Relaxed crystal structures

Cu4GeO4 (I41/a), relaxed in r2SCAN+U:
{"group": "I4_1/a", "origin": 1, "cell": {"a": 11.294, "c": 3.925}, "sites": [["Ge", "4a", 0, 0, 0], ["Cu", "16f", 0.2635, 0.0865, 0.1022], ["O", "16f", 0.1064, 0.078, 0.2386]]}

CuMoO4 (P-1), relaxed in r2SCAN+U:
{"group": "P-1", "cell": {"a": 6.733, "b": 8.415, "c": 9.99, "alpha": 100.71, "beta": 106.03, "gamma": 101.02}, "sites": [["Cu", "2i", 0.7361, 0.6903, 0.4053], ["Cu", "2i", 0.4637, 0.9042, 0.2362], ["Cu", "2i", 0.9562, 0.3003, 0.0051], ["Mo", "2i", 0.008, 1.0014, 0.2628], ["Mo", "2i", 0.1932, 0.6027, 0.3381], ["Mo", "2i", 0.5107, 0.2948, 0.1169], ["O", "2i", 0.6313, 0.4822, 0.253], ["O", "2i", 0.25, 0.4538, 0.4283], ["O", "2i", 0.0378, 0.7139, 0.4153], ["O", "2i", 0.1741, 0.1119, 0.4355], ["O", "2i", 0.4499, 0.7387, 0.3524], ["O", "2i", 0.7543, 0.8988, 0.2668], ["O", "2i", 0.499, 0.1213, 0.1931], ["O", "2i", 0.1526, 0.8606, 0.1864], ["O", "2i", 0.3468, 0.7229, 0.0099], ["O", "2i", 0.2489, 0.2932, 0.0194], ["O", "2i", 0.9658, 0.1408, 0.1596], ["O", "2i", 0.0488, 0.5039, 0.1545]]}

CuWO4 (P-1), relaxed in r2SCAN+U:
{"group": "P-1", "cell": {"a": 7.04, "b": 8.114, "c": 9.832, "alpha": 100.07, "beta": 107.9, "gamma": 102.28}, "sites": [["Cu", "2i", 0.7238, 0.6905, 0.4109], ["Cu", "2i", 0.4636, 0.919, 0.2503], ["Cu", "2i", 0.9474, 0.2904, 0.0035], ["W", "2i", -0.0204, -0.0277, 0.2507], ["W", "2i", 0.1871, 0.6276, 0.347], ["W", "2i", 0.4858, 0.3001, 0.0967], ["O", "2i", 0.5818, 0.504, 0.2306], ["O", "2i", 0.2182, 0.496, 0.4696], ["O", "2i", 0.0116, 0.7482, 0.3803], ["O", "2i", 0.1576, 0.1255, 0.4127], ["O", "2i", 0.4492, 0.7608, 0.382], ["O", "2i", 0.7391, 0.9146, 0.2844], ["O", "2i", 0.4883, 0.1318, 0.1882], ["O", "2i", 0.1661, 0.8551, 0.1929], ["O", "2i", 0.3517, 0.7107, 0.0098], ["O", "2i", 0.2223, 0.2685, -0.0268], ["O", "2i", 0.9332, 0.1006, 0.1271], ["O", "2i", 0.0764, 0.488, 0.1649]]}

CuWO4 (P-1), relaxed in r2SCAN+U:
{"group": "P-1", "cell": {"a": 6.943, "b": 8.232, "c": 9.948, "alpha": 96.72, "beta": 107.99, "gamma": 101.37}, "sites": [["Cu", "2i", 0.7477, 0.7059, 0.4088], ["Cu", "2i", 0.4622, 0.8917, 0.2414], ["Cu", "2i", 0.949, 0.2926, 0.0064], ["W", "2i", 0.9843, 0.9538, 0.2465], ["W", "2i", 0.1954, 0.5931, 0.3452], ["W", "2i", 0.4845, 0.2808, 0.0937], ["O", "2i", 0.5719, 0.4628, 0.2257], ["O", "2i", 0.2365, 0.4505, 0.4619], ["O", "2i", 0.0263, 0.7116, 0.3904], ["O", "2i", 0.1527, 0.0808, 0.407], ["O", "2i", 0.4504, 0.7292, 0.3743], ["O", "2i", 0.7406, 0.8701, 0.2826], ["O", "2i", 0.4942, 0.1037, 0.1794], ["O", "2i", 0.1642, 0.8396, 0.1875], ["O", "2i", 0.3477, 0.7095, 0.0126], ["O", "2i", 0.2168, 0.2634, -0.0204], ["O", "2i", 0.9279, 0.0955, 0.1335], ["O", "2i", 0.0754, 0.4766, 0.1668]]}

CuMoO4 (P-1), relaxed in r2SCAN+U:
{"group": "P-1", "cell": {"a": 6.336, "b": 7.101, "c": 7.418, "alpha": 106.09, "beta": 107.11, "gamma": 85.21}, "sites": [["Cu", "2i", 0.8101, 0.1971, 0.5005], ["Cu", "2i", 0.1836, 0.1872, 0.8386], ["Mo", "2i", 0.7801, 0.2279, -0.0048], ["Mo", "2i", 0.2178, 0.2311, 0.3598], ["O", "2i", 0.1434, 0.1571, 0.0795], ["O", "2i", 0.1334, 0.1855, 0.5671], ["O", "2i", 0.856, 0.1899, 0.2475], ["O", "2i", 0.142, 0.8606, 0.2452], ["O", "2i", 0.7935, 0.4759, 0.0434], ["O", "2i", 0.4999, 0.8277, 0.0881], ["O", "2i", 0.2148, 0.4802, 0.4086], ["O", "2i", 0.4966, 0.1693, 0.419]]}
